Relaxed crystal structures

CoRuWTe6 (P63mc), relaxed in r2SCAN+rVV10:
{"group": "P6_3mc", "cell": {"a": 3.666, "c": 38.065}, "sites": [["Co", "2a", 0, 0, 0], ["Ru", "2a", 0, 0, 0.1529], ["W", "2b", "1/3", "2/3", 0.329], ["Te", "2a", 0, 0, 0.283], ["Te", "2a", 0, 0, 0.375], ["Te", "2b", "1/3", "2/3", 0.0353], ["Te", "2b", "1/3", "2/3", 0.1944], ["Te", "2b", "1/3", "2/3", 0.4631], ["Te", "2b", "1/3", "2/3", 0.6115]]}

CoRuWTe6 (P-1), relaxed in r2SCAN+rVV10:
{"group": "P-1", "cell": {"a": 6.739, "b": 6.49, "c": 11.529, "alpha": 90.2, "beta": 124.86, "gamma": 90.27}, "sites": [["Ru", "1a", 0, 0, 0], ["Ru", "1e", 0.5, 0.5, 0], ["W", "2i", -0.0077, 0.0007, 0.3647], ["Co", "2i", 0.4692, 0.5065, 0.3274], ["Te", "2i", 0.21, 0.3694, 0.0705], ["Te", "2i", 0.2047, 0.3682, 0.4096], ["Te", "2i", 0.2345, 0.364, 0.7359], ["Te", "2i", 0.2569, 0.8613, 0.2616], ["Te", "2i", 0.2832, 0.8666, 0.9222], ["Te", "2i", 0.3395, 0.8487, 0.6091]]}

CoRuWTe6 (P-1), no spin, relaxed in r2SCAN+rVV10:
{"group": "P-1", "cell": {"a": 6.709, "b": 6.461, "c": 11.565, "alpha": 90.1, "beta": 125.21, "gamma": 90.36}, "sites": [["Ru", "1a", 0, 0, 0], ["Ru", "1e", 0.5, 0.5, 0], ["W", "2i", -0.0071, -0.0005, 0.3596], ["Co", "2i", 0.4735, 0.5048, 0.3287], ["Te", "2i", 0.2131, 0.3687, 0.0726], ["Te", "2i", 0.214, 0.3672, 0.4137], ["Te", "2i", 0.2382, 0.3636, 0.7352], ["Te", "2i", 0.2557, 0.8576, 0.2607], ["Te", "2i", 0.2805, 0.8664, 0.9213], ["Te", "2i", 0.3347, 0.8487, 0.6087]]}

CoRuWTe6 (P-1), relaxed in r2SCAN+rVV10:
{"group": "P-1", "cell": {"a": 6.726, "b": 6.346, "c": 40.729, "alpha": 86.37, "beta": 88.44, "gamma": 90.01}, "sites": [["Ru", "2i", 0.8121, 0.9841, 0.0394], ["Ru", "2i", 0.3121, 0.4838, 0.0394], ["Ru", "2i", 0.437, 0.9517, 0.1184], ["Ru", "2i", 0.937, 0.4523, 0.1184], ["Co", "2i", 0.0643, 0.9204, 0.1961], ["Co", "2i", 0.5644, 0.4204, 0.1962], ["Co", "2i", 0.696, 0.9008, 0.2705], ["Co", "2i", 0.1959, 0.38, 0.2705], ["W", "2i", 0.0139, 0.4813, 0.4078], ["W", "2i", 0.516, 0.4818, 0.4079], ["W", "2i", 0.7646, 0.8379, 0.4126], ["W", "2i", 0.2651, 0.8363, 0.4121], ["Te", "2i", 0.9501, 0.3445, 0.0568], ["Te", "2i", 0.4501, 0.1095, 0.0568], ["Te", "2i", 0.6742, 0.6232, 0.0222], ["Te", "2i", 0.1741, 0.8588, 0.0222], ["Te", "2i", 0.5764, 0.3138, 0.1356], ["Te", "2i", 0.0764, 0.0762, 0.1356], ["Te", "2i", 0.2991, 0.5908, 0.1011], ["Te", "2i", 0.799, 0.8272, 0.1011], ["Te", "2i", 0.2053, 0.2748, 0.2118], ["Te", "2i", 0.7058, 0.0535, 0.2118], ["Te", "2i", 0.929, 0.5632, 0.1801], ["Te", "2i", 0.4289, 0.7909, 0.1801], ["Te", "2i", 0.845, 0.2417, 0.2907], ["Te", "2i", 0.3451, 0.0216, 0.2903], ["Te", "2i", 0.5616, 0.5295, 0.2594], ["Te", "2i", 0.0614, 0.7602, 0.2592], ["Te", "2i", 0.7725, 0.6095, 0.3585], ["Te", "2i", 0.2728, 0.5969, 0.3585], ["Te", "2i", 0.0213, 0.1041, 0.3738], ["Te", "2i", 0.5216, 0.1062, 0.374], ["Te", "2i", 0.7589, 0.2134, 0.4469], ["Te", "2i", 0.2586, 0.2121, 0.4467], ["Te", "2i", 0.0072, 0.7168, 0.4616], ["Te", "2i", 0.5061, 0.7174, 0.4617]]}

CoRuWTe6 (C2/m), relaxed in r2SCAN+rVV10:
{"group": "C2/m", "cell": {"a": 13.412, "b": 3.693, "c": 18.634, "beta": 102.03}, "sites": [["W", "4i", 0.2455, 0.5, 0.1072], ["Ru", "4i", 0.2551, 0, 0.2314], ["Co", "4i", 0.2487, 0.5, 0.4212], ["Te", "4i", 0.3948, 0.5, 0.2223], ["Te", "4i", 0.1018, 0, 0.1183], ["Te", "4i", 0.1512, 0.5, 0.2888], ["Te", "4i", 0.3574, 0, 0.0424], ["Te", "4i", 0.3515, 0, 0.3772], ["Te", "4i", 0.1349, 0, 0.4538]]}

CoRuWTe6 (Pnma), relaxed in r2SCAN+rVV10:
{"group": "Pnma", "cell": {"a": 32.376, "b": 3.944, "c": 6.511}, "sites": [["W", "4c", 0.0365, 0.25, 0.0656], ["Co", "4c", 0.1301, 0.75, 0.546], ["Ru", "4c", 0.2084, 0.25, 0.0491], ["Te", "4c", 0.0003, 0.75, 0.2917], ["Te", "4c", 0.0891, 0.75, 0.9145], ["Te", "4c", 0.0845, 0.25, 0.425], ["Te", "4c", 0.1616, 0.75, 0.185], ["Te", "4c", 0.1731, 0.25, 0.6821], ["Te", "4c", 0.2448, 0.25, 0.4144]]}

CoRuWTe6 (P21), relaxed in r2SCAN+rVV10:
{"group": "P2_1", "cell": {"a": 6.73, "b": 6.345, "c": 40.62, "beta": 88.43}, "sites": [["Ru", "2a", 0.5621, 0.0004, 0.0395], ["Ru", "2a", 0.0621, 0.5001, 0.0395], ["Ru", "2a", 0.187, 0, 0.1185], ["Ru", "2a", 0.6869, 0.5006, 0.1185], ["Co", "2a", 0.8142, 0.0003, 0.1962], ["Co", "2a", 0.3144, 0.5003, 0.1963], ["Co", "2a", 0.4459, 0.0108, 0.2706], ["Co", "2a", 0.9458, 0.4902, 0.2707], ["W", "2a", 0.7638, 0.6467, 0.4076], ["W", "2a", 0.266, 0.6474, 0.4077], ["W", "2a", 0.5146, 0.0051, 0.4125], ["W", "2a", 0.0151, 0.0031, 0.412], ["Te", "2a", 0.7002, 0.3678, 0.0568], ["Te", "2a", 0.2002, 0.1328, 0.0568], ["Te", "2a", 0.4241, 0.6324, 0.0223], ["Te", "2a", 0.9241, 0.8681, 0.0223], ["Te", "2a", 0.3264, 0.3692, 0.1357], ["Te", "2a", 0.8264, 0.1315, 0.1357], ["Te", "2a", 0.0489, 0.6321, 0.1012], ["Te", "2a", 0.5489, 0.8686, 0.1012], ["Te", "2a", 0.9552, 0.3612, 0.212], ["Te", "2a", 0.4558, 0.1396, 0.212], ["Te", "2a", 0.6788, 0.6365, 0.1802], ["Te", "2a", 0.1787, 0.8644, 0.1803], ["Te", "2a", 0.5949, 0.36, 0.2909], ["Te", "2a", 0.0951, 0.1398, 0.2905], ["Te", "2a", 0.3114, 0.635, 0.2596], ["Te", "2a", 0.8112, 0.8658, 0.2593], ["Te", "2a", 0.5224, 0.7555, 0.3584], ["Te", "2a", 0.0227, 0.7423, 0.3582], ["Te", "2a", 0.7713, 0.2552, 0.3737], ["Te", "2a", 0.2716, 0.2574, 0.3739], ["Te", "2a", 0.5088, 0.3951, 0.4466], ["Te", "2a", 0.0086, 0.3935, 0.4463], ["Te", "2a", 0.7572, 0.9026, 0.4616], ["Te", "2a", 0.256, 0.9032, 0.4617]]}

CoRuWTe6 (P-1), relaxed in r2SCAN+rVV10:
{"group": "P-1", "cell": {"a": 6.475, "b": 8.717, "c": 16.698, "alpha": 83.81, "beta": 88.39, "gamma": 69.3}, "sites": [["Co", "2i", 0.1361, 0.2681, 0.3826], ["Co", "2i", 0.286, 0.9094, 0.5438], ["Ru", "2i", 0.2189, 0.1034, 0.9356], ["Ru", "2i", 0.4318, 0.5346, 0.7225], ["W", "2i", 0.1141, 0.3765, 0.7932], ["W", "2i", 0.4638, 0.7375, 0.1367], ["Te", "2i", 0.0086, 0.8066, 0.483], ["Te", "2i", 0.0963, 0.0238, 0.0885], ["Te", "2i", 0.1405, 0.6255, 0.0752], ["Te", "2i", 0.1373, 0.8368, 0.6783], ["Te", "2i", 0.1726, 0.4422, 0.635], ["Te", "2i", 0.2091, 0.7389, 0.2683], ["Te", "2i", 0.2613, 0.337, 0.2425], ["Te", "2i", 0.2672, 0.5722, 0.8678], ["Te", "2i", 0.3791, 0.0666, 0.7897], ["Te", "2i", 0.4234, 0.3783, 0.4243], ["Te", "2i", 0.4291, 0.9825, 0.4079], ["Te", "2i", 0.4731, 0.1998, 0.0221]]}
